Relaxed structures from a DFT study of the Si vacancy on Pd/Si-terminated Fe2P-type Pd2Si(11-21)

They can include metastable forms and reference structures, such as a clean host or a free molecule. Learned potentials proposed many of the starting structures, and made any amorphous part.

A slab (Pd144Si71), relaxed in r2SCAN with the first 84 atoms held:
215
Lattice="12.356 14.5252 0 -9.7175 14.5252 0 0 0 23" pbc="T T F"
Si -1.527 6.855 6.5
Si 5.831 6.855 6.5
Si -2.707 14.117 6.5
Si 4.651 14.117 6.5
Si 12.009 14.117 6.5
Si 3.471 21.38 6.5
Pd 1.24 1.457 6.57
Pd 0.06 8.72 6.57
Pd 7.418 8.72 6.57
Pd -1.12 15.982 6.57
Pd 6.238 15.982 6.57
Pd 5.058 23.245 6.57
Pd 3.045 3.58 7.006
Pd -5.493 10.842 7.006
Pd 1.865 10.842 7.006
Pd 9.223 10.842 7.006
Pd 0.685 18.105 7.006
Pd 8.043 18.105 7.006
Pd -1.606 4.472 7.059
Pd -3.866 6.394 7.059
Pd 3.492 6.394 7.059
Pd -2.786 11.734 7.059
Pd 4.572 11.734 7.059
Pd -5.046 13.657 7.059
Pd 2.312 13.657 7.059
Pd 9.67 13.657 7.059
Pd -3.966 18.997 7.059
Pd 3.392 18.997 7.059
Pd 1.132 20.919 7.059
Pd 2.212 26.259 7.059
Pd 0.713 6.084 7.435
Pd -2.647 8.942 7.435
Pd 4.711 8.942 7.435
Pd -7.824 13.347 7.435
Pd -0.466 13.347 7.435
Pd 6.891 13.347 7.435
Pd -3.826 16.205 7.435
Pd 3.531 16.205 7.435
Pd 10.889 16.205 7.435
Pd -1.646 20.609 7.435
Pd 5.712 20.609 7.435
Pd 2.351 23.468 7.435
Si 0.486 3.455 7.688
Si -5.206 8.296 7.688
Si 2.152 8.296 7.688
Si -0.694 10.717 7.688
Si 6.664 10.717 7.688
Si -6.385 15.559 7.688
Si 0.972 15.559 7.688
Si 8.33 15.559 7.688
Si -1.874 17.98 7.688
Si 5.484 17.98 7.688
Si -0.207 22.822 7.688
Si 4.304 25.243 7.688
Si -3.193 4.896 8.876
Si 4.165 4.896 8.876
Pd -1.606 6.761 8.946
Pd 5.751 6.761 8.946
Si -4.373 12.159 8.876
Si 2.985 12.159 8.876
Si 10.343 12.159 8.876
Pd -2.786 14.024 8.946
Pd 4.572 14.024 8.946
Pd 11.929 14.024 8.946
Si 1.805 19.422 8.876
Pd 3.392 21.286 8.946
Pd 1.379 1.621 9.382
Pd 1.826 4.435 9.435
Pd 0.199 8.884 9.382
Pd 7.557 8.884 9.382
Pd -4.452 9.776 9.435
Pd 2.905 9.776 9.435
Pd -6.712 11.698 9.435
Pd 0.646 11.698 9.435
Pd 8.004 11.698 9.435
Pd -0.981 16.146 9.382
Pd 6.377 16.146 9.382
Pd -5.632 17.038 9.435
Pd 1.726 17.038 9.435
Pd 9.083 17.038 9.435
Pd -0.534 18.961 9.435
Pd 6.824 18.961 9.435
Pd 5.197 23.409 9.382
Pd 0.546 24.301 9.435
Pd -0.971 4.136 9.849
Pd 2.991 6.996 9.785
Pd -4.286 6.976 9.9
Pd -2.144 11.422 9.866
Pd 5.216 11.428 9.875
Si -7.999 13.639 9.928
Si -0.647 13.634 9.933
Si 6.705 13.625 9.936
Pd -5.451 14.24 9.913
Pd 1.886 14.242 9.893
Pd 9.241 14.24 9.895
Pd -3.347 18.701 9.884
Pd 4.029 18.696 9.882
Si 5.532 20.895 9.933
Pd 0.716 21.504 9.877
Pd 2.854 25.959 9.875
Si 0.545 6.399 9.971
Si 4.94 8.707 10.044
Si -2.352 8.788 9.97
Si 11.176 16.048 9.98
Si -3.536 16.06 9.97
Si 3.821 16.053 9.972
Si -1.841 20.899 9.969
Si 2.647 23.321 9.974
Si 1.256 10.077 11.244
Si 0.062 17.375 11.245
Si 7.427 17.357 11.248
Si -1.106 24.639 11.248
Si 2.436 2.872 11.254
Si -6.094 10.095 11.251
Pd 3.955 4.758 11.413
Pd -4.522 11.941 11.382
Pd 2.811 11.95 11.372
Pd 1.637 19.214 11.383
Pd 9 19.206 11.375
Pd 0.464 26.479 11.371
Pd -3.811 21.328 11.712
Pd 0.091 2.383 11.811
Pd -1.664 6.882 11.78
Pd 6.274 9.635 11.79
Pd -1.089 9.663 11.804
Pd -2.863 14.161 11.771
Pd 4.479 14.157 11.769
Pd 11.828 14.174 11.768
Pd -7.465 15.004 11.813
Pd -0.115 15.009 11.821
Pd 7.237 14.987 11.824
Pd -2.276 16.937 11.795
Pd 5.089 16.92 11.804
Pd 3.285 21.448 11.769
Pd -1.201 22.297 11.824
Pd 6.062 22.251 11.827
Pd 3.932 24.2 11.801
Pd 1.094 7.745 11.887
Pd 1.101 4.958 11.959
Pd -3.886 9.148 12.108
Pd 3.468 9.207 12.087
Pd -7.284 12.232 12.066
Pd 0.047 12.241 12.051
Pd 7.404 12.211 12.06
Pd 2.284 16.432 12.106
Pd 9.63 16.427 12.115
Pd -5.08 16.47 12.12
Pd -1.145 19.502 12.072
Pd 6.235 19.48 12.064
Pd 1.143 23.745 12.122
Si 4.963 11.682 12.442
Si 3.796 18.988 12.447
Si 2.626 26.264 12.44
Si -1.226 4.448 12.469
Si -2.369 11.721 12.453
Si -5.271 13.981 12.549
Si -3.607 18.981 12.463
Si -4.082 6.694 12.559
Si 2.091 13.961 12.564
Si 9.443 13.961 12.564
Si 0.935 21.241 12.579
Pd 2.345 3.064 13.677
Pd -6.169 10.235 13.715
Pd 8.521 10.203 13.718
Pd 1.167 10.264 13.68
Pd 0.006 17.493 13.7
Pd 7.354 17.481 13.714
Si 0.772 1.112 13.847
Si -0.392 8.324 13.845
Si 6.928 8.273 13.798
Si -1.587 15.589 13.822
Si 5.768 15.583 13.841
Si 4.595 22.88 13.848
Si 2.319 5.609 13.872
Pd -0.215 5.936 14.143
Pd 4.659 7.633 14.077
Pd -8.862 13.245 14.131
Pd 5.83 13.199 14.14
Pd 4.657 20.501 14.132
Pd -3.009 4.899 14.199
Pd -4.165 12.133 14.2
Pd 3.182 12.145 14.196
Pd -1.518 13.225 14.155
Pd 1.991 19.431 14.21
Pd -2.691 20.461 14.208
Pd 0.806 26.677 14.195
Pd -2.633 7.712 14.266
Pd -3.855 14.974 14.256
Pd 3.517 14.997 14.266
Pd 10.871 14.982 14.272
Pd -5.228 19.33 14.258
Pd 2.342 22.27 14.285
Pd -0.583 3.153 14.371
Pd -1.711 10.411 14.378
Pd 5.637 10.367 14.361
Si -6.586 12.539 14.414
Si 0.747 12.503 14.427
Si 8.095 12.473 14.424
Pd -6.64 14.964 14.448
Pd -2.874 17.649 14.379
Pd 4.468 17.692 14.374
Si -0.431 19.746 14.441
Si 6.91 19.751 14.427
Pd 3.267 24.962 14.365
Si 3.399 9.684 14.469
Pd 0.741 14.904 14.452
Pd 8.085 14.88 14.457
Si 2.215 16.997 14.55
Pd -0.438 22.149 14.47
Pd 6.932 22.161 14.453
Pd 1.898 7.785 14.566
Si -3.957 9.704 14.565
Si -5.167 16.961 14.593
Si 9.542 16.963 14.576
Si 1.017 24.249 14.573

A slab (Pd144Si71), relaxed in r2SCAN with the first 84 atoms held:
215
Lattice="12.356 14.5252 0 -9.7175 14.5252 0 0 0 23" pbc="T T F"
Si -1.527 6.855 6.5
Si 5.831 6.855 6.5
Si -2.707 14.117 6.5
Si 4.651 14.117 6.5
Si 12.009 14.117 6.5
Si 3.471 21.38 6.5
Pd 1.24 1.457 6.57
Pd 0.06 8.72 6.57
Pd 7.418 8.72 6.57
Pd -1.12 15.982 6.57
Pd 6.238 15.982 6.57
Pd 5.058 23.245 6.57
Pd 3.045 3.58 7.006
Pd -5.493 10.842 7.006
Pd 1.865 10.842 7.006
Pd 9.223 10.842 7.006
Pd 0.685 18.105 7.006
Pd 8.043 18.105 7.006
Pd -1.606 4.472 7.059
Pd -3.866 6.394 7.059
Pd 3.492 6.394 7.059
Pd -2.786 11.734 7.059
Pd 4.572 11.734 7.059
Pd -5.046 13.657 7.059
Pd 2.312 13.657 7.059
Pd 9.67 13.657 7.059
Pd -3.966 18.997 7.059
Pd 3.392 18.997 7.059
Pd 1.132 20.919 7.059
Pd 2.212 26.259 7.059
Pd 0.713 6.084 7.435
Pd -2.647 8.942 7.435
Pd 4.711 8.942 7.435
Pd -7.824 13.347 7.435
Pd -0.466 13.347 7.435
Pd 6.891 13.347 7.435
Pd -3.826 16.205 7.435
Pd 3.531 16.205 7.435
Pd 10.889 16.205 7.435
Pd -1.646 20.609 7.435
Pd 5.712 20.609 7.435
Pd 2.351 23.468 7.435
Si 0.486 3.455 7.688
Si -5.206 8.296 7.688
Si 2.152 8.296 7.688
Si -0.694 10.717 7.688
Si 6.664 10.717 7.688
Si -6.385 15.559 7.688
Si 0.972 15.559 7.688
Si 8.33 15.559 7.688
Si -1.874 17.98 7.688
Si 5.484 17.98 7.688
Si -0.207 22.822 7.688
Si 4.304 25.243 7.688
Si -3.193 4.896 8.876
Si 4.165 4.896 8.876
Pd -1.606 6.761 8.946
Pd 5.751 6.761 8.946
Si -4.373 12.159 8.876
Si 2.985 12.159 8.876
Si 10.343 12.159 8.876
Pd -2.786 14.024 8.946
Pd 4.572 14.024 8.946
Pd 11.929 14.024 8.946
Si 1.805 19.422 8.876
Pd 3.392 21.286 8.946
Pd 1.379 1.621 9.382
Pd 1.826 4.435 9.435
Pd 0.199 8.884 9.382
Pd 7.557 8.884 9.382
Pd -4.452 9.776 9.435
Pd 2.905 9.776 9.435
Pd -6.712 11.698 9.435
Pd 0.646 11.698 9.435
Pd 8.004 11.698 9.435
Pd -0.981 16.146 9.382
Pd 6.377 16.146 9.382
Pd -5.632 17.038 9.435
Pd 1.726 17.038 9.435
Pd 9.083 17.038 9.435
Pd -0.534 18.961 9.435
Pd 6.824 18.961 9.435
Pd 5.197 23.409 9.382
Pd 0.546 24.301 9.435
Pd -3.29 18.596 9.783
Pd -0.964 4.163 9.91
Pd -4.272 6.978 9.876
Pd 3.103 6.96 9.889
Si -2.338 8.807 9.934
Pd -2.144 11.406 9.89
Pd 5.213 11.417 9.877
Pd -5.476 14.231 9.851
Pd 1.906 14.239 9.871
Pd 9.268 14.242 9.869
Si 3.846 16.076 9.93
Si 11.209 16.081 9.926
Pd 4.036 18.675 9.899
Pd 0.724 21.507 9.873
Si 2.656 23.328 9.934
Pd 2.855 25.933 9.896
Si 0.525 6.349 9.97
Si 5.023 8.793 9.97
Si -8.025 13.604 9.98
Si -0.664 13.614 9.971
Si 6.699 13.613 9.975
Si -3.491 16.087 9.97
Si -1.914 20.798 10.045
Si 5.514 20.871 9.973
Si -6.134 10.116 11.247
Si 1.232 10.117 11.246
Si 8.595 10.123 11.247
Si 0.024 17.384 11.245
Si 7.41 17.389 11.25
Si -7.273 17.392 11.254
Pd -4.561 11.964 11.374
Pd 2.796 11.971 11.382
Pd 10.16 11.969 11.372
Pd -5.657 19.194 11.411
Pd 1.621 19.221 11.372
Pd 8.978 19.235 11.381
Pd 5.781 6.903 11.713
Pd 0.117 2.3 11.812
Pd -1.463 6.71 11.768
Pd 1.182 7.738 11.796
Pd -1.077 9.556 11.823
Pd 6.295 9.644 11.824
Pd 4.761 13.934 11.772
Pd -2.645 13.973 11.779
Pd -7.377 14.998 11.812
Pd -0.001 15.001 11.805
Pd 7.37 15.022 11.801
Pd 5.108 16.811 11.823
Pd 3.54 21.215 11.771
Pd -1.211 22.266 11.791
Pd 6.168 22.266 11.805
Pd 3.912 24.072 11.822
Pd 2.379 28.469 11.769
Pd -2.249 16.838 11.886
Pd -5.003 16.413 11.961
Pd 2.352 16.541 12.047
Pd 1.174 4.894 12.116
Pd -3.842 9.284 12.069
Pd 3.522 9.282 12.078
Pd -7.411 12.141 12.113
Pd -0.075 12.16 12.101
Pd 7.341 12.194 12.123
Pd 9.713 16.555 12.061
Pd -1.2 19.423 12.087
Pd 6.133 19.414 12.112
Pd 1.146 23.799 12.062
Si 2.245 14.067 12.446
Si 9.614 14.068 12.44
Si 1.02 21.303 12.441
Si -1.244 4.305 12.547
Si -3.948 6.797 12.452
Si 3.421 6.755 12.456
Si -5.123 14.032 12.466
Si -2.459 11.57 12.564
Si 4.907 11.585 12.587
Si 3.725 18.824 12.565
Si 2.542 26.085 12.568
Pd -6.005 10.064 13.713
Pd 1.347 10.091 13.703
Pd -7.069 17.338 13.677
Pd 0.228 17.328 13.682
Pd 7.569 17.331 13.713
Pd -1.02 24.576 13.717
Si -0.26 8.21 13.827
Si -8.739 15.47 13.849
Si 5.958 15.46 13.843
Si -2.663 22.692 13.798
Si 4.733 22.716 13.838
Si -1.429 15.481 13.851
Si -4.557 17.715 13.877
Pd 3.597 15.153 14.13
Pd 10.961 15.164 14.133
Pd -3.818 15.268 14.137
Pd -2.931 20.354 14.089
Pd 2.374 22.396 14.141
Pd -3.234 5.089 14.203
Pd -0.49 5.869 14.25
Pd -2.601 7.883 14.152
Pd 4.73 7.894 14.196
Pd -4.392 12.338 14.2
Pd 10.309 12.334 14.196
Pd 2.948 12.354 14.206
Pd 1.755 19.618 14.196
Pd 4.024 5.209 14.254
Pd 5.703 13.145 14.295
Pd -1.677 13.174 14.272
Pd 4.513 20.397 14.267
Pd 3.33 27.663 14.274
Pd -0.057 3.116 14.446
Pd 1.986 7.271 14.376
Si -3.704 9.981 14.443
Si 3.647 10.006 14.446
Pd -6.506 14.458 14.369
Pd 0.85 14.515 14.375
Pd 8.223 14.484 14.366
Si 2.515 17.273 14.417
Si 9.901 17.293 14.414
Pd -0.389 21.758 14.361
Pd 7.014 21.769 14.378
Si 1.289 24.511 14.428
Pd -1.335 10.403 14.451
Pd 6.028 10.384 14.468
Pd 4.892 17.645 14.453
Si -0.705 19.438 14.467
Pd 3.666 24.895 14.455
Si 1.678 4.894 14.588
Si -6.859 12.143 14.57
Si 0.498 12.19 14.551
Si 7.87 12.153 14.573
Pd -2.338 17.652 14.559
Si 6.699 19.43 14.563

A slab (Pd144Si71), relaxed in r2SCAN with the first 84 atoms held:
215
Lattice="12.356 14.5252 0 -9.7175 14.5252 0 0 0 23" pbc="T T F"
Si -1.527 6.855 6.5
Si 5.831 6.855 6.5
Si -2.707 14.117 6.5
Si 4.651 14.117 6.5
Si 12.009 14.117 6.5
Si 3.471 21.38 6.5
Pd 1.24 1.457 6.57
Pd 0.06 8.72 6.57
Pd 7.418 8.72 6.57
Pd -1.12 15.982 6.57
Pd 6.238 15.982 6.57
Pd 5.058 23.245 6.57
Pd 3.045 3.58 7.006
Pd -5.493 10.842 7.006
Pd 1.865 10.842 7.006
Pd 9.223 10.842 7.006
Pd 0.685 18.105 7.006
Pd 8.043 18.105 7.006
Pd -1.606 4.472 7.059
Pd -3.866 6.394 7.059
Pd 3.492 6.394 7.059
Pd -2.786 11.734 7.059
Pd 4.572 11.734 7.059
Pd -5.046 13.657 7.059
Pd 2.312 13.657 7.059
Pd 9.67 13.657 7.059
Pd -3.966 18.997 7.059
Pd 3.392 18.997 7.059
Pd 1.132 20.919 7.059
Pd 2.212 26.259 7.059
Pd 0.713 6.084 7.435
Pd -2.647 8.942 7.435
Pd 4.711 8.942 7.435
Pd -7.824 13.347 7.435
Pd -0.466 13.347 7.435
Pd 6.891 13.347 7.435
Pd -3.826 16.205 7.435
Pd 3.531 16.205 7.435
Pd 10.889 16.205 7.435
Pd -1.646 20.609 7.435
Pd 5.712 20.609 7.435
Pd 2.351 23.468 7.435
Si 0.486 3.455 7.688
Si -5.206 8.296 7.688
Si 2.152 8.296 7.688
Si -0.694 10.717 7.688
Si 6.664 10.717 7.688
Si -6.385 15.559 7.688
Si 0.972 15.559 7.688
Si 8.33 15.559 7.688
Si -1.874 17.98 7.688
Si 5.484 17.98 7.688
Si -0.207 22.822 7.688
Si 4.304 25.243 7.688
Si -3.193 4.896 8.876
Si 4.165 4.896 8.876
Pd -1.606 6.761 8.946
Pd 5.751 6.761 8.946
Si -4.373 12.159 8.876
Si 2.985 12.159 8.876
Si 10.343 12.159 8.876
Pd -2.786 14.024 8.946
Pd 4.572 14.024 8.946
Pd 11.929 14.024 8.946
Si 1.805 19.422 8.876
Pd 3.392 21.286 8.946
Pd 1.379 1.621 9.382
Pd 1.826 4.435 9.435
Pd 0.199 8.884 9.382
Pd 7.557 8.884 9.382
Pd -4.452 9.776 9.435
Pd 2.905 9.776 9.435
Pd -6.712 11.698 9.435
Pd 0.646 11.698 9.435
Pd 8.004 11.698 9.435
Pd -0.981 16.146 9.382
Pd 6.377 16.146 9.382
Pd -5.632 17.038 9.435
Pd 1.726 17.038 9.435
Pd 9.083 17.038 9.435
Pd -0.534 18.961 9.435
Pd 6.824 18.961 9.435
Pd 5.197 23.409 9.382
Pd 0.546 24.301 9.435
Pd -5.48 14.237 9.834
Pd -3.312 18.605 9.816
Pd 0.636 21.517 9.782
Pd -0.968 4.168 9.902
Pd -4.272 6.978 9.861
Pd 3.05 6.984 9.864
Si 5.019 8.809 9.944
Pd -2.155 11.429 9.88
Pd 5.208 11.421 9.862
Si -0.657 13.622 9.938
Si 6.703 13.633 9.949
Pd 1.914 14.243 9.874
Pd 9.256 14.246 9.865
Si 11.192 16.065 9.93
Pd 4.014 18.679 9.891
Pd 2.848 25.917 9.882
Si 0.516 6.34 9.954
Si -2.354 8.79 9.969
Si -8.028 13.603 9.964
Si 3.823 16.059 9.959
Si -1.804 20.931 9.965
Si 5.536 20.905 9.954
Si 2.576 23.23 10.021
Si -3.549 16.028 10.059
Si -6.119 10.134 11.242
Si 7.421 17.397 11.246
Si -1.103 24.622 11.242
Si 1.261 10.104 11.256
Si -7.259 17.381 11.291
Si 0.077 17.396 11.261
Pd -5.68 19.254 11.349
Pd -4.568 12.004 11.385
Pd 2.823 11.96 11.376
Pd 10.143 11.992 11.375
Pd 8.996 19.235 11.386
Pd 1.611 19.299 11.436
Pd 3.682 21.183 11.711
Pd 0.091 2.307 11.788
Pd -1.678 6.915 11.758
Pd 5.677 6.955 11.804
Pd 1.079 7.728 11.805
Pd -1.069 9.664 11.792
Pd 6.287 9.677 11.785
Pd 4.659 14.05 11.775
Pd -2.718 14.103 11.767
Pd -7.385 14.992 11.787
Pd -0.041 15.002 11.782
Pd 7.321 15.029 11.805
Pd 5.105 16.876 11.794
Pd 6.215 22.3 11.806
Pd 3.913 24.058 11.793
Pd 2.382 28.461 11.785
Pd -2.268 16.908 11.949
Pd -1.215 22.255 11.895
Pd -1.17 19.474 11.974
Pd 1.257 4.913 12.137
Pd 3.489 9.22 12.144
Pd -3.845 9.301 12.129
Pd -7.422 12.153 12.076
Pd 0.048 12.204 12.089
Pd 7.362 12.251 12.053
Pd -5.053 16.46 12.092
Pd 2.317 16.472 12.105
Pd 9.667 16.521 12.108
Pd 6.213 19.48 12.087
Pd 1.127 23.869 12.106
Si -3.507 19.022 12.297
Si -1.215 4.345 12.455
Si 3.29 6.817 12.455
Si -2.425 11.672 12.481
Si 4.962 11.679 12.49
Si 2.112 13.968 12.511
Si 9.506 14.022 12.471
Si -5.145 14.073 12.487
Si 3.781 18.862 12.481
Si 2.556 26.062 12.507
Si -4.053 6.722 12.559
Si 0.309 20.419 13.53
Pd -6.209 10.104 13.69
Pd 1.157 10.125 13.74
Pd 8.495 10.256 13.678
Pd -7.377 17.226 13.706
Pd 7.344 17.433 13.7
Pd 0.001 17.463 13.665
Si -0.438 8.277 13.789
Si 6.946 8.348 13.798
Si -8.877 15.367 13.773
Si -1.519 15.503 13.796
Si 5.795 15.483 13.801
Si 4.563 22.663 13.767
Pd 2.212 22.077 13.958
Pd 3.52 5.121 14.119
Pd -0.52 5.922 14.139
Pd -2.544 20.484 14.092
Pd -3.049 4.813 14.239
Pd 3.172 12.013 14.219
Pd -4.243 12.108 14.226
Pd -1.521 13.146 14.205
Pd 5.854 13.122 14.241
Pd 3.515 14.858 14.215
Pd 10.892 14.936 14.157
Pd -3.778 15.045 14.203
Pd -4.009 17.897 14.243
Pd 2.169 19.192 14.238
Pd 0.824 26.574 14.24
Pd -2.714 7.699 14.27
Pd 4.657 20.349 14.264
Pd 3.418 27.562 14.293
Pd -0.446 3.037 14.396
Pd 1.9 7.446 14.412
Pd 4.794 7.562 14.447
Pd 5.548 10.297 14.37
Pd -1.755 10.355 14.377
Si 0.765 12.433 14.425
Si 8.157 12.502 14.397
Pd -6.529 14.556 14.369
Pd 0.736 14.84 14.446
Pd 4.484 17.515 14.397
Pd 3.303 24.732 14.392
Si -6.711 12.253 14.474
Pd 8.113 14.864 14.454
Si 6.924 19.68 14.461
Pd 6.885 22.066 14.484
Si 1.021 24.157 14.529
Si 3.325 9.534 14.63
Si -4.018 9.679 14.599
Si 2.185 16.836 14.623
Si 9.575 16.928 14.563
Pd -0.5 22.322 14.619
Si 1.329 4.694 14.718
Si -4.335 19.917 15.425

A slab (Pd144Si71), relaxed in r2SCAN with the first 84 atoms held:
215
Lattice="12.356 14.5252 0 -9.7175 14.5252 0 0 0 23" pbc="T T F"
Si -1.527 6.855 6.5
Si 5.831 6.855 6.5
Si -2.707 14.117 6.5
Si 4.651 14.117 6.5
Si 12.009 14.117 6.5
Si 3.471 21.38 6.5
Pd 1.24 1.457 6.57
Pd 0.06 8.72 6.57
Pd 7.418 8.72 6.57
Pd -1.12 15.982 6.57
Pd 6.238 15.982 6.57
Pd 5.058 23.245 6.57
Pd 3.045 3.58 7.006
Pd -5.493 10.842 7.006
Pd 1.865 10.842 7.006
Pd 9.223 10.842 7.006
Pd 0.685 18.105 7.006
Pd 8.043 18.105 7.006
Pd -1.606 4.472 7.059
Pd -3.866 6.394 7.059
Pd 3.492 6.394 7.059
Pd -2.786 11.734 7.059
Pd 4.572 11.734 7.059
Pd -5.046 13.657 7.059
Pd 2.312 13.657 7.059
Pd 9.67 13.657 7.059
Pd -3.966 18.997 7.059
Pd 3.392 18.997 7.059
Pd 1.132 20.919 7.059
Pd 2.212 26.259 7.059
Pd 0.713 6.084 7.435
Pd -2.647 8.942 7.435
Pd 4.711 8.942 7.435
Pd -7.824 13.347 7.435
Pd -0.466 13.347 7.435
Pd 6.891 13.347 7.435
Pd -3.826 16.205 7.435
Pd 3.531 16.205 7.435
Pd 10.889 16.205 7.435
Pd -1.646 20.609 7.435
Pd 5.712 20.609 7.435
Pd 2.351 23.468 7.435
Si 0.486 3.455 7.688
Si -5.206 8.296 7.688
Si 2.152 8.296 7.688
Si -0.694 10.717 7.688
Si 6.664 10.717 7.688
Si -6.385 15.559 7.688
Si 0.972 15.559 7.688
Si 8.33 15.559 7.688
Si -1.874 17.98 7.688
Si 5.484 17.98 7.688
Si -0.207 22.822 7.688
Si 4.304 25.243 7.688
Si -3.193 4.896 8.876
Si 4.165 4.896 8.876
Pd -1.606 6.761 8.946
Pd 5.751 6.761 8.946
Si -4.373 12.159 8.876
Si 2.985 12.159 8.876
Si 10.343 12.159 8.876
Pd -2.786 14.024 8.946
Pd 4.572 14.024 8.946
Pd 11.929 14.024 8.946
Si 1.805 19.422 8.876
Pd 3.392 21.286 8.946
Pd 1.379 1.621 9.382
Pd 1.826 4.435 9.435
Pd 0.199 8.884 9.382
Pd 7.557 8.884 9.382
Pd -4.452 9.776 9.435
Pd 2.905 9.776 9.435
Pd -6.712 11.698 9.435
Pd 0.646 11.698 9.435
Pd 8.004 11.698 9.435
Pd -0.981 16.146 9.382
Pd 6.377 16.146 9.382
Pd -5.632 17.038 9.435
Pd 1.726 17.038 9.435
Pd 9.083 17.038 9.435
Pd -0.534 18.961 9.435
Pd 6.824 18.961 9.435
Pd 5.197 23.409 9.382
Pd 0.546 24.301 9.435
Pd -0.97 4.101 9.841
Pd 3.03 6.982 9.832
Pd -4.274 6.976 9.864
Si -2.339 8.795 9.945
Si 5.04 8.833 9.909
Pd -2.141 11.395 9.859
Pd 5.212 11.419 9.914
Pd -5.446 14.237 9.86
Pd 1.907 14.244 9.854
Pd 9.25 14.237 9.859
Si 3.851 16.082 9.935
Si 11.183 16.052 9.942
Pd -3.322 18.665 9.903
Pd 4.038 18.676 9.902
Pd 0.733 21.504 9.852
Si 2.672 23.342 9.929
Pd 2.855 25.931 9.901
Si 0.521 6.371 10.025
Si -8.018 13.612 9.973
Si -0.653 13.621 9.968
Si 6.697 13.614 9.966
Si -3.535 16.06 9.966
Si -1.832 20.877 9.97
Si 5.528 20.884 9.972
Si -6.116 10.132 11.247
Si 8.594 10.132 11.246
Si 0.043 17.401 11.247
Si 7.416 17.39 11.24
Si 2.394 2.886 11.259
Si 1.249 10.106 11.26
Pd 3.978 4.738 11.382
Pd -4.555 11.999 11.387
Pd 2.789 11.992 11.374
Pd 10.159 11.983 11.379
Pd 1.619 19.245 11.371
Pd 8.993 19.244 11.377
Pd 0.072 2.255 11.819
Pd -1.454 6.77 11.768
Pd 6.29 9.54 11.82
Pd -1.055 9.585 11.804
Pd -2.582 13.96 11.759
Pd 4.734 13.971 11.764
Pd -7.346 15.007 11.779
Pd 0.026 15.027 11.793
Pd 7.351 15.004 11.803
Pd -2.256 16.81 11.834
Pd 5.118 16.829 11.831
Pd -3.696 21.15 11.801
Pd 3.598 21.192 11.762
Pd -1.136 22.288 11.785
Pd 6.205 22.281 11.81
Pd 3.938 24.062 11.83
Pd 2.401 28.459 11.772
Pd 0.94 4.888 11.963
Pd 1.249 7.722 11.975
Pd -3.815 9.305 12.072
Pd 3.536 9.353 12.095
Pd -7.427 12.148 12.105
Pd -0.079 12.181 12.091
Pd 7.325 12.159 12.107
Pd 9.676 16.536 12.07
Pd -5.039 16.57 12.065
Pd 2.371 16.572 12.05
Pd -1.242 19.431 12.132
Pd 6.147 19.433 12.108
Pd 1.182 23.841 12.061
Si 3.567 6.91 12.294
Si 2.256 14.096 12.431
Si 9.594 14.064 12.445
Si -5.05 14.157 12.437
Si 1.107 21.349 12.417
Si -3.932 6.799 12.464
Si 4.928 11.594 12.543
Si -1.29 4.342 12.579
Si -2.453 11.581 12.563
Si -3.621 18.776 12.593
Si 3.74 18.828 12.575
Si 2.553 26.088 12.578
Pd 2.326 2.82 13.593
Pd -5.97 10.097 13.706
Pd 1.364 10.1 13.712
Pd 0.264 17.337 13.691
Pd 7.522 17.355 13.696
Pd -0.966 24.606 13.708
Si -0.301 8.251 13.801
Si -8.794 15.474 13.824
Si -1.391 15.49 13.829
Si -2.549 22.729 13.821
Si 5.938 15.479 13.85
Si 4.793 22.744 13.861
Pd 2.561 5.641 13.979
Pd 4.786 7.912 14.137
Pd 10.948 15.101 14.148
Pd -3.736 15.223 14.126
Pd 3.595 15.162 14.146
Pd 2.436 22.429 14.12
Pd -3.172 5.064 14.207
Pd -0.351 5.958 14.212
Pd -2.608 7.904 14.179
Pd 10.315 12.341 14.213
Pd -4.397 12.379 14.198
Pd 2.911 12.397 14.203
Pd 1.833 19.619 14.19
Pd -1.67 13.18 14.28
Pd 5.709 13.153 14.259
Pd -6.491 14.527 14.327
Pd 4.555 20.424 14.276
Pd -0.292 21.748 14.348
Pd 3.349 27.676 14.289
Pd -0.338 3.174 14.408
Si -3.675 10.032 14.448
Si 3.721 10.133 14.404
Pd -1.306 10.415 14.443
Pd 0.857 14.517 14.37
Pd 8.206 14.553 14.387
Si 2.524 17.266 14.447
Pd -2.313 17.698 14.446
Pd -4.97 18.098 14.406
Pd -2.856 20.456 14.428
Pd 7.041 21.787 14.395
Si 1.34 24.533 14.437
Pd 6.095 10.405 14.451
Si -6.823 12.201 14.538
Si 9.751 17.147 14.482
Pd 4.875 17.667 14.475
Pd 3.717 24.926 14.458
Si 0.492 12.191 14.562
Si 7.893 12.197 14.554
Si -0.602 19.427 14.561
Si 6.728 19.458 14.556
Si 4.587 5.733 15.054
